Relaxed structures from a DFT study of one Rh atom on free-standing monolayer 1H-MoS2 with two S vacancies, one in each face and as close as they can be

They can include metastable forms and reference structures, such as a clean host or a free molecule. Learned potentials proposed many of the starting structures, and made any amorphous part.

A slab (Mo27RhS52, net moment 3 μB), relaxed in r2SCAN+rVV10:
80
Lattice="14.2758 8.2421 0 -14.2758 8.2421 0 0 0 17" pbc="T T F"
S -1.544 2.692 6.763
S 1.54 2.692 6.762
S -4.748 2.763 6.766
S 4.745 2.763 6.765
S -9.538 5.529 6.768
S -6.348 5.518 6.768
S -3.165 5.496 6.767
S -0.002 5.495 6.769
S 3.162 5.495 6.767
S 6.346 5.518 6.767
S 9.537 5.53 6.769
S -11.196 8.266 6.762
S -7.957 8.268 6.767
S -4.76 8.265 6.769
S -1.588 8.263 6.767
S 1.584 8.262 6.767
S 4.758 8.264 6.768
S 7.954 8.268 6.767
S 11.194 8.267 6.763
S -6.344 11.014 6.767
S -3.159 11.031 6.766
S -0.002 11.026 6.764
S 3.157 11.03 6.765
S 6.342 11.013 6.767
S -1.541 13.838 6.762
S 1.539 13.837 6.761
Mo -1.49 0.885 8.324
Mo 1.487 0.883 8.322
Mo -0.002 3.647 8.326
Mo -6.342 3.683 8.321
Mo -3.157 3.656 8.321
Mo 3.153 3.656 8.32
Mo 6.339 3.683 8.321
Mo -7.944 6.437 8.321
Mo -4.754 6.425 8.321
Mo -1.585 6.422 8.321
Mo 1.582 6.422 8.32
Mo 4.752 6.425 8.321
Mo 7.942 6.437 8.321
Mo -11.14 6.452 8.325
Mo 11.138 6.454 8.326
Mo -9.554 9.18 8.321
Mo -6.356 9.18 8.321
Mo -3.17 9.19 8.321
Mo -0.001 9.186 8.32
Mo 3.167 9.189 8.32
Mo 6.354 9.179 8.321
Mo 9.552 9.18 8.321
Mo -4.751 11.937 8.32
Mo 4.748 11.936 8.32
Mo -1.57 11.959 8.319
Mo 1.568 11.958 8.318
Mo 0 14.786 8.323
S -1.548 2.68 9.88
S 1.544 2.679 9.879
S -4.749 2.764 9.873
S 4.745 2.763 9.873
S -9.535 5.526 9.874
S -6.349 5.518 9.874
S -3.165 5.495 9.875
S -0.002 5.499 9.875
S 3.163 5.495 9.874
S 6.346 5.518 9.874
S 9.533 5.527 9.874
S -11.205 8.274 9.88
S -7.957 8.268 9.875
S -4.76 8.265 9.873
S -1.587 8.263 9.874
S 1.585 8.263 9.874
S 4.757 8.265 9.872
S 7.954 8.268 9.874
S 11.202 8.276 9.881
S -6.344 11.014 9.874
S -3.158 11.032 9.874
S -0.001 11.026 9.872
S 3.156 11.031 9.873
S 6.341 11.013 9.874
S -1.527 13.84 9.88
S 1.526 13.837 9.879
Rh 0.003 0.027 10.239
